Relaxed point defects in YSiTe3 (P-1)

Each is one defect in a periodic cell, named by the atoms that it adds and removes. Nearby atoms may have rearranged, and its site needn't be the most stable one. Unless it was free, the lattice is the bulk crystal's, which may come from another functional.

Y in place of one Si atom (Si9Te30Y11, charge -3), loosely relaxed in r2SCAN+rVV10:
50
Lattice="7.976 4.731 6.8381 10.6542 -6.6656 0.0031 7.6836 8.6008 -6.8288" pbc="T T T"
Te 10.572 5.33 -5.28
Te 7.076 7.517 -5.209
Te 14.202 3.081 -5.14
Si 12.283 0.012 -3.808
Si 9.018 6.694 -3.829
Y 9.397 3.149 -3.464
Y 13.178 5.481 -3.464
Y 16.774 3.274 -3.436
Y 5.702 5.478 -3.413
Si 13.438 1.887 -3.052
Si 10.163 8.556 -3.048
Te 23.061 5.406 -1.758
Te 11.535 -1.237 -1.739
Te 15.632 5.446 -1.692
Te 8.282 5.451 -1.728
Te 7.968 1.117 -1.646
Te 15.347 1.115 -1.597
Te 19.264 3.227 -1.589
Te 4.494 3.256 -1.634
Te 11.884 3.266 -1.639
Te 12.055 7.723 -1.61
Te 15.687 9.985 -1.463
Te 19.816 7.537 -1.358
Te 6.525 -1.073 1.42
Te 10.451 -3.453 1.475
Te 10.601 1.099 1.545
Te 14.211 -1.052 1.631
Te 14.382 3.308 1.622
Te 7.098 3.406 1.625
Te 21.823 3.374 1.593
Te 10.91 5.473 1.588
Te 18.319 5.502 1.595
Te 18.005 1.146 1.717
Te 3.201 1.158 1.691
Te 14.801 7.92 1.661
Si 16.123 -1.937 3.023
Y 9.043 -1.297 2.962
Si 12.888 4.792 2.979
Y 5.826 1.148 3.321
Y 12.77 -3.143 3.379
Y 20.594 1.136 3.391
Y 16.887 3.454 3.422
Y 12.986 1.206 3.578
Y 9.643 3.252 3.554
Si 14.042 6.658 3.723
Si 17.264 -0.084 3.834
Si 10.312 0.53 4.448
Te 19.225 -0.899 5.198
Te 12.23 3.755 5.161
Te 15.716 1.306 5.258

Y in place of one Si atom (Si9Te30Y11, charge +2, atomic moments summing to 0.6 μB), loosely relaxed in r2SCAN+rVV10:
50
Lattice="7.976 4.731 6.8381 10.6542 -6.6656 0.0031 7.6836 8.6008 -6.8288" pbc="T T T"
Te 7.139 7.491 -5.408
Te 10.691 5.407 -5.265
Te 14.124 3.179 -5.216
Si 9.035 6.75 -3.91
Y 5.67 5.385 -3.635
Y 9.296 3.195 -3.546
Y 16.585 2.831 -3.441
Y 13.092 5.376 -3.289
Si 13.302 1.855 -3.192
Si 10.211 8.627 -3.18
Te 11.544 -1.129 -1.859
Te 8.225 5.535 -1.851
Y 17.54 5.888 -1.837
Te 15.113 0.826 -1.733
Te 11.717 3.117 -1.688
Te 4.478 3.334 -1.686
Te 19.249 3.262 -1.65
Te 23.114 5.52 -1.709
Te 12.086 7.839 -1.678
Te 7.962 1.168 -1.622
Te 19.525 7.964 -1.626
Te 16.08 10.162 -1.471
Te 15.14 4.614 -1.33
Te 21.773 3.385 1.381
Te 18.158 5.534 1.452
Te 10.998 5.586 1.508
Te 14.29 -0.98 1.581
Te 3.426 1.229 1.626
Te 7.073 3.45 1.562
Te 14.721 7.762 1.585
Te 17.967 1.218 1.682
Te 10.737 1.312 1.694
Te 14.397 3.393 1.678
Te 10.257 -3.334 1.939
Te 7.924 -1.221 2.581
Si 20.199 4.734 2.788
Si 16.198 -1.839 3.025
Si 12.83 4.791 3.063
Y 13.021 -3.101 3.263
Y 20.596 1.256 3.301
Y 9.577 3.676 3.392
Y 5.954 1.303 3.453
Y 13.289 1.348 3.455
Y 16.893 3.507 3.455
Si 9.742 0.24 3.714
Si 17.319 0.027 3.831
Si 14.007 6.648 3.781
Te 19.262 -0.714 5.249
Te 12.084 3.615 5.176
Te 15.752 1.342 5.325

Y in place of one Si atom (Si9Te30Y11, charge +4, atomic moments summing to 0.6 μB), relaxed in r2SCAN+rVV10:
50
Lattice="7.976 4.731 6.8381 10.6542 -6.6656 0.0031 7.6836 8.6008 -6.8288" pbc="T T T"
Te 7.074 7.544 -5.388
Te 10.526 5.336 -5.327
Te 14.101 3.176 -5.15
Si 8.97 6.746 -3.923
Te 16.05 7.084 -3.803
Y 5.646 5.408 -3.572
Y 9.181 3.185 -3.459
Y 16.562 2.848 -3.383
Y 12.775 5.199 -3.284
Si 10.217 8.602 -3.252
Si 13.324 1.818 -3.118
Te 11.574 -1.175 -1.823
Te 8.216 5.584 -1.81
Te 12.199 7.865 -1.848
Te 4.438 3.327 -1.673
Te 23.142 5.553 -1.747
Te 15.15 0.896 -1.622
Te 7.881 1.124 -1.599
Te 11.659 3.004 -1.615
Te 19.303 3.174 -1.613
Te 19.622 7.991 -1.605
Te 16.02 10.116 -1.599
Y 17.75 5.732 -1.466
Te 15.04 4.832 -1.284
Te 21.806 3.375 1.383
Te 7.064 3.513 1.444
Te 10.974 5.6 1.402
Te 14.267 -0.997 1.517
Te 3.285 1.293 1.547
Te 10.734 1.296 1.62
Te 14.474 3.468 1.57
Te 18.228 5.584 1.575
Te 14.703 7.814 1.602
Te 17.969 1.249 1.662
Te 10.2 -3.291 1.923
Si 20.271 4.679 2.85
Si 12.814 4.833 2.944
Si 16.202 -1.8 2.955
Y 13.045 -3.057 3.272
Y 20.598 1.229 3.279
Y 13.318 1.36 3.324
Y 5.871 1.451 3.306
Y 9.558 3.691 3.299
Y 16.927 3.503 3.485
Si 17.323 0.044 3.801
Si 9.977 0.31 3.776
Si 13.963 6.661 3.774
Te 12.087 3.593 5.042
Te 19.241 -0.752 5.222
Te 15.723 1.344 5.278

Y in place of one Si atom (Si9Te30Y11, charge -2, atomic moments summing to 0.6 μB), loosely relaxed in r2SCAN+rVV10:
50
Lattice="7.976 4.731 6.8381 10.6542 -6.6656 0.0031 7.6836 8.6008 -6.8288" pbc="T T T"
Te 10.582 5.318 -5.296
Te 7.077 7.503 -5.252
Te 14.175 3.067 -5.16
Si 9.011 6.681 -3.858
Si 12.285 0.006 -3.808
Y 16.756 7.264 -3.592
Y 9.393 3.148 -3.461
Y 13.167 5.453 -3.463
Y 16.753 3.24 -3.45
Y 5.701 5.479 -3.437
Si 13.433 1.88 -3.052
Si 10.158 8.543 -3.082
Te 23.022 5.37 -1.791
Te 11.539 -1.23 -1.723
Te 8.277 5.462 -1.746
Te 7.962 1.125 -1.635
Te 15.346 1.098 -1.61
Te 11.875 3.247 -1.628
Te 19.27 3.232 -1.633
Te 4.5 3.275 -1.634
Te 15.561 5.324 -1.612
Te 12.061 7.736 -1.646
Te 15.712 9.817 -1.554
Te 19.551 7.462 -1.499
Te 10.368 -3.393 1.501
Te 6.664 -1.124 1.474
Te 14.234 -1.024 1.642
Te 3.18 1.113 1.613
Te 14.385 3.299 1.634
Te 7.118 3.431 1.632
Te 21.814 3.372 1.576
Te 10.92 5.478 1.581
Te 18.321 5.5 1.596
Te 10.587 1.061 1.715
Te 18.004 1.149 1.734
Te 14.804 7.918 1.653
Si 16.133 -1.928 3.038
Si 12.908 4.817 2.974
Y 5.786 1.129 3.226
Y 12.763 -3.199 3.265
Y 20.608 1.166 3.388
Y 16.906 3.474 3.436
Y 13.103 1.251 3.617
Y 9.641 3.399 3.582
Si 14.05 6.681 3.726
Si 17.271 -0.074 3.849
Si 10.41 0.773 4.42
Te 19.231 -0.851 5.241
Te 12.274 3.809 5.177
Te 15.738 1.31 5.303

Y in place of one Te atom (Si10Te29Y11, charge +1), loosely relaxed in r2SCAN+rVV10:
50
Lattice="7.976 4.731 6.8381 10.6542 -6.6656 0.0031 7.6836 8.6008 -6.8288" pbc="T T T"
Te 10.596 5.335 -5.214
Te 14.497 3.176 -5.067
Te 17.715 0.884 -4.876
Si 12.41 0.085 -3.919
Si 16.499 6.653 -3.765
Si 9.103 6.655 -3.653
Y 9.361 3.01 -3.547
Y 13.195 5.474 -3.477
Y 20.548 5.37 -3.305
Y 5.8 5.343 -3.245
Si 13.698 1.835 -3.101
Si 10.297 8.529 -2.94
Y 16.728 3.039 -2.807
Te 23.305 5.649 -1.863
Te 11.511 -1.067 -1.793
Te 8.039 0.839 -1.814
Te 11.891 3.205 -1.752
Te 8.423 5.267 -1.642
Te 15.647 5.634 -1.591
Te 12.29 7.776 -1.598
Te 16.06 9.911 -1.625
Te 19.548 7.757 -1.501
Te 4.569 3.234 -1.394
Te 19.565 3.267 -1.395
Y 13.606 1.142 -0.235
Te 16.548 1.557 -0.054
Te 18.462 5.497 1.434
Te 6.969 -1.127 1.539
Te 7.15 3.418 1.488
Te 14.252 3.528 1.642
Te 10.823 5.646 1.601
Te 14.215 -1.081 1.748
Te 3.246 1.139 1.74
Te 10.75 1.223 1.749
Te 21.938 3.248 1.704
Te 10.328 -3.497 1.824
Te 14.68 7.852 1.761
Si 16.461 -1.656 2.933
Y 17.016 3.202 2.942
Si 12.658 4.851 3.14
Y 5.892 1.242 3.324
Y 9.507 3.572 3.474
Si 17.663 0.268 3.619
Y 20.687 1.185 3.657
Y 13.233 1.294 3.683
Si 9.977 -0.086 3.836
Si 14.019 6.584 3.873
Te 15.899 1.385 5.128
Te 12.036 3.612 5.258
Te 19.192 -0.859 5.362

Y in place of one Te atom (Si10Te29Y11, charge +3), loosely relaxed in r2SCAN+rVV10:
50
Lattice="7.976 4.731 6.8381 10.6542 -6.6656 0.0031 7.6836 8.6008 -6.8288" pbc="T T T"
Te 10.579 5.333 -5.271
Te 14.255 3.146 -5.192
Te 7.049 7.488 -5.197
Si 12.48 0.169 -3.86
Si 16.454 6.683 -3.887
Si 9.021 6.686 -3.813
Y 5.787 5.225 -3.61
Y 9.381 3.144 -3.471
Y 16.791 3.232 -3.492
Y 13.152 5.533 -3.546
Y 20.491 5.353 -3.363
Si 13.799 1.917 -3.003
Si 10.181 8.537 -3.029
Te 8.217 5.436 -1.754
Te 15.684 5.494 -1.761
Te 23.13 5.494 -1.754
Te 11.7 -1.171 -1.746
Te 4.531 3.226 -1.67
Te 11.936 3.326 -1.699
Te 16.053 9.933 -1.658
Te 7.987 1.092 -1.603
Te 19.238 3.209 -1.578
Te 12.133 7.766 -1.628
Te 19.493 7.695 -1.536
Y 13.185 1.083 -0.171
Te 10.36 -3.283 1.542
Te 6.894 -1.071 1.485
Te 7.058 3.419 1.499
Te 21.882 3.422 1.509
Te 10.983 5.518 1.471
Te 14.489 3.316 1.629
Te 18.446 5.574 1.6
Te 14.835 7.709 1.589
Te 14.236 -1.106 1.659
Te 3.226 1.159 1.688
Te 10.707 1.218 1.732
Te 18.08 1.26 1.694
Si 16.285 -1.884 3.034
Si 12.828 4.752 2.984
Y 5.834 1.211 3.346
Y 20.701 1.185 3.296
Y 9.516 3.585 3.399
Y 17.035 3.557 3.444
Y 13.259 1.211 3.693
Si 14.078 6.568 3.74
Si 9.926 -0.11 3.83
Si 17.359 0.028 3.792
Te 12.089 3.607 5.12
Te 19.275 -0.771 5.227
Te 15.84 1.371 5.295

Y in place of one Te atom (Si10Te29Y11, charge +5), loosely relaxed in r2SCAN+rVV10:
50
Lattice="7.976 4.731 6.8381 10.6542 -6.6656 0.0031 7.6836 8.6008 -6.8288" pbc="T T T"
Te 7.007 7.235 -5.371
Te 14.226 3.263 -5.077
Te 10.495 5.276 -5.122
Si 12.41 0.043 -3.753
Y 16.922 2.938 -3.711
Si 8.834 6.673 -3.722
Y 12.963 5.459 -3.415
Y 5.525 5.426 -3.27
Si 10.093 8.529 -3.083
Si 13.503 1.965 -3.015
Y 9.305 3.09 -2.931
Te 23.004 5.419 -1.777
Te 11.582 -1.204 -1.727
Te 19.21 3.297 -1.665
Te 19.583 7.671 -1.674
Te 15.946 9.893 -1.663
Te 15.477 1.287 -1.605
Te 4.402 3.135 -1.562
Te 8.134 5.542 -1.586
Te 11.997 7.75 -1.6
Te 7.884 0.899 -1.465
Te 12.01 3.324 -1.483
Y 17.193 7.784 0.163
Te 10.367 -3.333 1.334
Te 14.205 -1.173 1.466
Te 6.722 -1.144 1.501
Te 10.534 0.972 1.538
Te 6.977 3.281 1.517
Te 14.494 3.399 1.524
Te 10.995 5.549 1.492
Te 3.164 0.999 1.579
Te 21.784 3.392 1.552
Te 18.003 1.158 1.684
Te 18.273 5.561 1.807
Te 14.727 7.81 1.891
Si 9.053 -1.463 2.225
Si 16.102 -1.965 2.947
Si 12.848 4.656 2.953
Y 12.859 -3.277 3.227
Y 13.292 1.186 3.22
Y 9.52 3.553 3.217
Y 5.68 1.183 3.325
Y 20.561 1.148 3.379
Y 16.89 3.337 3.509
Si 17.259 -0.125 3.753
Si 9.923 -0.048 3.801
Si 13.946 6.437 3.957
Te 12.023 3.357 4.979
Te 19.17 -0.962 5.174
Te 15.635 1.159 5.215

Y in place of one Te atom (Si10Te29Y11, charge -1), loosely relaxed in r2SCAN+rVV10:
50
Lattice="7.976 4.731 6.8381 10.6542 -6.6656 0.0031 7.6836 8.6008 -6.8288" pbc="T T T"
Te 10.676 5.292 -5.119
Te 7.226 7.605 -5.065
Te 14.499 3.022 -4.974
Si 12.608 -0.002 -3.795
Si 16.473 6.618 -3.742
Si 9.114 6.674 -3.692
Y 5.624 5.532 -3.493
Y 9.384 3.092 -3.353
Y 13.187 5.187 -3.231
Si 14.404 1.28 -3.11
Si 10.332 8.524 -2.954
Y 16.782 2.923 -2.803
Te 23.255 5.665 -1.947
Te 7.933 0.855 -1.794
Te 11.52 -1.108 -1.718
Te 8.182 5.454 -1.691
Te 12.301 7.764 -1.579
Te 19.56 7.756 -1.569
Te 16.055 9.891 -1.605
Te 19.598 3.339 -1.483
Te 4.581 3.373 -1.459
Te 15.761 5.559 -1.548
Te 11.607 3.351 -1.408
Y 13.608 1.342 -0.398
Te 16.618 1.741 0.128
Te 7.136 3.408 1.483
Te 6.848 -1.282 1.644
Te 14.203 -1.017 1.628
Te 21.705 2.977 1.602
Te 14.26 3.605 1.647
Te 18.659 5.643 1.638
Te 10.729 5.659 1.641
Te 3.292 1.123 1.707
Te 10.673 1.226 1.727
Te 14.755 7.882 1.737
Te 10.285 -3.5 1.787
Si 16.422 -1.618 2.864
Y 17.047 3.295 2.936
Si 12.627 4.914 3.113
Y 5.896 1.195 3.327
Y 12.861 -3.199 3.39
Y 9.485 3.56 3.481
Si 17.633 0.296 3.572
Y 13.202 1.318 3.579
Y 20.646 1.145 3.745
Si 9.948 -0.095 3.809
Si 13.983 6.67 3.821
Te 15.853 1.41 5.058
Te 12.037 3.624 5.221
Te 19.087 -0.908 5.355

Y in place of one Te atom (Si10Te29Y11, charge -3, atomic moments summing to 1 μB), loosely relaxed in r2SCAN+rVV10:
50
Lattice="7.976 4.731 6.8381 10.6542 -6.6656 0.0031 7.6836 8.6008 -6.8288" pbc="T T T"
Te 14.151 2.877 -5.172
Te 10.579 5.556 -5.245
Te 17.787 0.998 -5.044
Si 16.143 6.407 -3.661
Si 9.171 6.991 -3.667
Y 9.384 3.283 -3.551
Y 13.202 5.314 -3.625
Y 16.618 3.369 -3.309
Y 5.718 5.638 -3.253
Y 13.18 9.481 -3.175
Si 13.261 1.642 -3.116
Si 10.369 8.852 -2.878
Te 19.502 7.851 -1.809
Te 8.114 1.133 -1.679
Te 11.844 3.199 -1.731
Te 22.971 5.465 -1.688
Te 8.376 5.564 -1.686
Te 19.142 3.434 -1.553
Te 15.977 9.687 -1.56
Te 15.22 1.193 -1.539
Te 4.609 3.281 -1.507
Te 11.616 -1.361 -1.441
Te 12.801 7.044 -1.295
Y 15.722 6.504 -0.716
Te 18.029 6.007 1.187
Te 14.544 3.612 1.445
Te 14.305 -1.15 1.54
Te 6.76 -1.039 1.544
Te 10.197 -3.279 1.587
Te 3.147 1.248 1.584
Te 10.598 1.241 1.641
Te 18.185 1.116 1.706
Te 21.931 3.287 1.687
Te 10.908 5.517 1.69
Te 7.01 3.162 1.798
Te 14.668 8.075 1.826
Si 12.935 4.799 2.994
Si 16.15 -1.967 3.076
Si 20.08 4.427 3.056
Y 13.266 1.26 3.176
Y 17.319 3.727 3.205
Y 12.737 -3.193 3.338
Y 9.552 3.432 3.507
Si 9.746 -0.261 3.611
Y 20.667 1.211 3.572
Si 17.298 -0.059 3.771
Si 14.079 6.635 3.855
Te 15.752 1.469 5.024
Te 12.249 3.498 5.062
Te 19.152 -0.903 5.296

Y in place of one Te atom (Si10Te29Y11, charge +2, atomic moments summing to 0.6 μB), loosely relaxed in r2SCAN+rVV10:
50
Lattice="7.976 4.731 6.8381 10.6542 -6.6656 0.0031 7.6836 8.6008 -6.8288" pbc="T T T"
Te 10.572 5.343 -5.273
Te 14.247 3.142 -5.188
Te 7.04 7.499 -5.186
Si 16.475 6.718 -3.867
Si 12.476 0.186 -3.845
Si 9.016 6.691 -3.809
Y 5.775 5.227 -3.603
Y 13.153 5.521 -3.553
Y 9.394 3.135 -3.469
Y 16.765 3.245 -3.487
Y 20.509 5.388 -3.355
Si 13.787 1.926 -2.957
Si 10.172 8.547 -3.029
Te 8.214 5.433 -1.755
Te 15.678 5.515 -1.757
Te 11.7 -1.168 -1.749
Te 4.539 3.223 -1.658
Te 11.926 3.353 -1.702
Te 23.15 5.484 -1.743
Te 8 1.08 -1.61
Te 19.229 3.222 -1.586
Te 12.128 7.766 -1.639
Te 16.048 9.937 -1.646
Te 19.511 7.716 -1.526
Y 13.159 1.107 -0.085
Te 6.904 -1.065 1.497
Te 7.102 3.389 1.502
Te 21.872 3.424 1.522
Te 10.995 5.524 1.494
Te 10.361 -3.269 1.555
Te 10.598 1.227 1.645
Te 14.532 3.375 1.592
Te 18.432 5.556 1.607
Te 14.835 7.714 1.6
Te 14.265 -1.124 1.673
Te 3.225 1.171 1.697
Te 18.103 1.234 1.69
Si 16.303 -1.92 3.02
Si 12.845 4.734 2.991
Y 5.845 1.214 3.346
Y 20.694 1.18 3.321
Y 17.029 3.511 3.45
Y 9.545 3.558 3.405
Y 13.205 1.183 3.522
Si 14.08 6.56 3.748
Si 9.962 -0.065 3.828
Si 17.357 0.004 3.788
Te 12.121 3.572 5.116
Te 19.274 -0.784 5.232
Te 15.784 1.33 5.247

Y in place of one Te atom (Si10Te29Y11, charge +4, atomic moments summing to 0.5 μB), loosely relaxed in r2SCAN+rVV10:
50
Lattice="7.976 4.731 6.8381 10.6542 -6.6656 0.0031 7.6836 8.6008 -6.8288" pbc="T T T"
Te 7.032 7.253 -5.366
Te 10.522 5.289 -5.075
Te 14.193 3.234 -5.042
Si 12.383 0.027 -3.739
Y 16.897 2.936 -3.669
Si 8.835 6.677 -3.698
Y 5.541 5.422 -3.304
Y 12.991 5.449 -3.337
Si 10.087 8.534 -3.054
Si 13.48 1.936 -2.987
Y 9.304 3.08 -2.934
Te 22.988 5.388 -1.798
Te 19.5 7.628 -1.8
Te 15.959 9.827 -1.762
Te 11.579 -1.216 -1.703
Te 15.446 1.228 -1.583
Te 4.424 3.159 -1.563
Te 19.206 3.299 -1.64
Te 8.124 5.524 -1.578
Te 11.989 7.768 -1.564
Te 11.979 3.284 -1.453
Te 7.897 0.915 -1.429
Y 17.243 7.848 0.136
Te 10.347 -3.465 1.362
Te 6.528 -1.233 1.5
Te 14.211 -1.153 1.493
Te 10.724 1.249 1.548
Te 7.011 3.292 1.546
Te 11.018 5.591 1.524
Te 3.137 0.971 1.583
Te 14.522 3.417 1.553
Te 21.771 3.395 1.562
Te 17.998 1.157 1.714
Te 18.263 5.569 1.805
Si 8.999 -1.431 1.882
Te 14.753 7.806 1.873
Si 16.106 -1.971 2.959
Si 12.868 4.675 2.976
Y 12.833 -3.298 3.188
Y 9.578 3.557 3.25
Y 5.679 1.15 3.291
Y 13.282 1.223 3.267
Y 20.56 1.155 3.404
Y 16.895 3.347 3.543
Si 9.877 -0.097 3.556
Si 17.26 -0.133 3.781
Si 13.978 6.452 3.964
Te 12.07 3.421 5.04
Te 15.651 1.167 5.247
Te 8.536 5.704 5.179

Y in place of one Te atom (Si10Te29Y11, charge -2, atomic moments summing to 0.5 μB), loosely relaxed in r2SCAN+rVV10:
50
Lattice="7.976 4.731 6.8381 10.6542 -6.6656 0.0031 7.6836 8.6008 -6.8288" pbc="T T T"
Te 14.16 2.883 -5.189
Te 10.587 5.546 -5.233
Te 7.139 7.538 -5.141
Si 9.149 6.965 -3.668
Y 9.373 3.269 -3.554
Y 13.172 5.271 -3.594
Si 16.224 6.433 -3.617
Y 16.734 3.22 -3.482
Y 5.654 5.636 -3.207
Y 13.165 9.486 -3.154
Si 13.28 1.663 -3.111
Si 10.318 8.854 -2.89
Te 19.528 7.859 -1.784
Te 8.113 1.129 -1.677
Te 11.824 3.18 -1.719
Te 22.979 5.472 -1.681
Te 8.351 5.55 -1.69
Te 19.127 3.455 -1.556
Te 15.989 9.731 -1.565
Te 11.627 -1.349 -1.456
Te 15.27 1.292 -1.538
Te 4.598 3.255 -1.492
Te 12.739 7.044 -1.299
Y 15.643 6.725 -0.69
Te 17.891 5.973 1.132
Te 14.321 -1.141 1.531
Te 14.528 3.585 1.472
Te 10.231 -3.255 1.581
Te 6.799 -1.117 1.62
Te 3.164 1.235 1.587
Te 10.63 1.242 1.626
Te 18.189 1.12 1.704
Te 21.91 3.292 1.688
Te 10.909 5.526 1.681
Te 7.01 3.131 1.802
Te 14.63 8.121 1.872
Si 12.924 4.79 2.996
Si 16.163 -1.974 3.068
Si 20.084 4.46 3.063
Y 13.283 1.257 3.194
Y 17.306 3.713 3.216
Y 12.78 -3.161 3.329
Y 9.566 3.455 3.475
Si 9.799 -0.213 3.62
Y 20.663 1.2 3.576
Si 17.307 -0.062 3.77
Si 14.07 6.615 3.867
Te 15.77 1.46 5.038
Te 12.237 3.493 5.064
Te 19.161 -0.912 5.291

Y in place of one Te atom (Si10Te29Y11, charge -4, atomic moments summing to 0.5 μB), relaxed in r2SCAN+rVV10:
50
Lattice="7.976 4.731 6.8381 10.6542 -6.6656 0.0031 7.6836 8.6008 -6.8288" pbc="T T T"
Te 10.559 5.556 -5.266
Te 14.13 2.844 -5.2
Te 17.776 0.993 -5.046
Y 13.203 5.302 -3.651
Si 9.174 6.997 -3.679
Y 9.387 3.292 -3.567
Y 20.391 5.423 -3.459
Si 16.066 6.288 -3.523
Y 16.59 3.348 -3.309
Y 5.726 5.645 -3.244
Y 13.188 9.454 -3.153
Si 13.244 1.64 -3.137
Si 10.368 8.851 -2.874
Te 19.476 7.881 -1.879
Te 11.834 3.203 -1.758
Te 8.12 1.143 -1.686
Te 22.975 5.459 -1.687
Te 8.383 5.569 -1.691
Te 15.96 9.664 -1.569
Te 15.187 1.18 -1.537
Te 4.615 3.29 -1.503
Te 19.129 3.41 -1.548
Te 11.608 -1.356 -1.433
Te 12.786 7.01 -1.287
Y 15.699 6.508 -0.667
Te 18.068 6.028 1.19
Te 14.586 3.672 1.432
Te 10.17 -3.279 1.647
Te 14.316 -1.161 1.553
Te 6.764 -1.053 1.585
Te 3.141 1.269 1.602
Te 10.736 1.395 1.569
Te 18.194 1.115 1.709
Te 21.937 3.281 1.698
Te 10.904 5.546 1.712
Te 7.029 3.146 1.813
Te 14.676 8.109 1.831
Si 12.94 4.814 2.987
Si 16.161 -1.981 3.079
Si 20.077 4.414 3.057
Y 13.265 1.275 3.155
Y 17.326 3.739 3.196
Si 9.67 -0.305 3.503
Y 9.586 3.384 3.511
Y 20.666 1.209 3.591
Si 17.308 -0.068 3.774
Si 14.083 6.648 3.848
Te 15.773 1.484 5.006
Te 12.288 3.518 5.064
Te 19.164 -0.916 5.293

Si in place of one Y atom (Si11Te30Y9, charge -1), relaxed in r2SCAN+rVV10:
50
Lattice="7.976 4.731 6.8381 10.6542 -6.6656 0.0031 7.6836 8.6008 -6.8288" pbc="T T T"
Te 17.746 0.942 -5.17
Te 10.598 5.351 -5.242
Te 14.283 3.145 -5.081
Si 12.315 0.07 -3.792
Si 16.434 6.632 -3.788
Si 9.014 6.714 -3.819
Si 16.816 3.122 -3.42
Y 9.385 3.172 -3.438
Y 13.138 5.42 -3.403
Y 5.699 5.512 -3.412
Y 13.495 9.789 -3.4
Si 13.487 1.93 -3.031
Si 10.152 8.568 -3.017
Te 11.544 -1.184 -1.708
Te 19.149 3.243 -1.685
Te 15.695 5.355 -1.748
Te 8.283 5.475 -1.717
Te 23.049 5.478 -1.717
Te 7.958 1.112 -1.606
Te 15.456 1.204 -1.642
Te 11.874 3.244 -1.591
Te 4.493 3.274 -1.604
Te 12.078 7.772 -1.574
Te 19.511 7.761 -1.578
Te 16.005 9.909 -1.565
Te 10.27 -3.378 1.625
Te 6.846 -1.105 1.605
Te 14.227 -1.1 1.57
Te 7.04 3.392 1.603
Te 14.432 3.398 1.584
Te 21.813 3.404 1.588
Te 10.945 5.546 1.592
Te 18.363 5.565 1.592
Te 3.256 1.169 1.707
Te 10.625 1.163 1.738
Te 18.038 1.187 1.709
Te 14.771 7.873 1.7
Si 16.129 -1.898 3.028
Si 12.879 4.769 3.02
Y 12.769 -3.174 3.388
Y 13.218 1.207 3.416
Y 20.611 1.221 3.419
Y 9.542 3.497 3.437
Y 16.953 3.527 3.411
Si 9.874 -0.09 3.828
Si 17.281 -0.034 3.803
Si 14.021 6.642 3.789
Te 12.132 3.55 5.121
Te 19.198 -0.833 5.245
Te 15.73 1.337 5.241

Si in place of one Te atom (Si11Te29Y10, charge +2), loosely relaxed in r2SCAN+rVV10:
50
Lattice="7.976 4.731 6.8381 10.6542 -6.6656 0.0031 7.6836 8.6008 -6.8288" pbc="T T T"
Te 10.611 5.312 -5.256
Te 7.105 7.478 -5.234
Te 14.193 3.083 -5.122
Si 12.323 -0.004 -3.866
Si 16.448 6.558 -3.927
Si 9.055 6.691 -3.825
Y 9.406 3.134 -3.413
Y 5.739 5.351 -3.432
Y 13.059 5.351 -3.371
Y 16.654 2.975 -3.332
Y 13.539 9.882 -3.347
Y 20.713 5.507 -3.248
Si 10.198 8.571 -3.069
Si 13.43 1.848 -3.015
Te 15.688 5.427 -1.766
Te 11.613 -1.224 -1.739
Te 19.247 3.317 -1.7
Te 8.318 5.481 -1.72
Te 15.324 0.998 -1.555
Te 4.522 3.236 -1.554
Te 23.178 5.524 -1.584
Te 19.397 7.709 -1.56
Te 12.12 7.761 -1.629
Te 8.033 1.08 -1.526
Te 11.904 3.21 -1.546
Te 16.021 9.904 -1.536
Si 9.036 -1.524 0.409
Te 21.863 3.363 1.548
Te 6.696 -1.066 1.567
Te 7.061 3.441 1.631
Te 11.008 5.491 1.596
Te 18.364 5.534 1.572
Te 14.27 -1.071 1.684
Te 10.631 1.131 1.745
Te 3.283 1.295 1.743
Te 14.433 3.299 1.662
Te 14.806 7.732 1.736
Te 18.064 1.164 1.752
Si 16.21 -1.85 3.12
Si 12.892 4.705 3.084
Y 20.687 1.175 3.388
Y 16.988 3.528 3.402
Y 13.163 1.196 3.518
Y 9.549 3.514 3.467
Si 9.78 -0.132 3.806
Si 17.42 -0.016 3.898
Si 14.043 6.567 3.869
Te 12.106 3.513 5.193
Te 19.312 -0.798 5.343
Te 15.803 1.319 5.394

Si in place of one Te atom (Si11Te29Y10, charge +4), relaxed in r2SCAN+rVV10:
50
Lattice="7.976 4.731 6.8381 10.6542 -6.6656 0.0031 7.6836 8.6008 -6.8288" pbc="T T T"
Te 10.478 5.375 -5.214
Te 17.574 0.8 -4.967
Te 14.223 3.283 -5.049
Si 16.362 6.756 -4.005
Si 8.957 6.687 -3.658
Si 12.599 -0.006 -3.574
Y 9.327 3.124 -3.461
Y 12.955 5.659 -3.479
Y 16.828 3.278 -3.375
Y 5.754 5.134 -3.345
Si 13.533 2.105 -2.973
Si 10.119 8.563 -2.936
Te 23.042 5.57 -1.749
Te 11.721 -1.292 -1.62
Te 8.095 0.973 -1.637
Te 4.549 2.962 -1.582
Te 8.272 5.348 -1.618
Te 15.625 5.637 -1.554
Te 19.382 7.651 -1.562
Te 19.236 3.313 -1.502
Te 12.074 7.834 -1.506
Te 15.944 9.917 -1.549
Te 11.872 3.393 -1.438
Si 14.419 3.392 -1.053
Te 10.236 -3.309 1.533
Te 14.209 -1.211 1.451
Te 6.728 -1.07 1.487
Te 14.615 3.158 1.54
Te 7.053 3.331 1.536
Te 11.004 5.448 1.49
Te 18.187 1.143 1.625
Te 3.149 1.093 1.734
Te 10.543 1.059 1.704
Te 21.957 3.398 1.666
Te 18.769 5.678 1.741
Te 14.818 7.746 1.669
Si 16.147 -1.916 2.926
Si 12.894 4.668 2.917
Y 12.82 -3.195 3.381
Y 13.125 0.934 3.385
Y 20.689 1.073 3.403
Y 5.762 1.28 3.414
Y 9.514 3.451 3.415
Y 17.276 3.509 3.356
Si 17.322 -0.058 3.695
Si 14.137 6.446 3.767
Si 9.796 -0.068 3.865
Te 15.748 1.417 5.013
Te 12.211 3.403 4.983
Te 19.172 -0.872 5.227
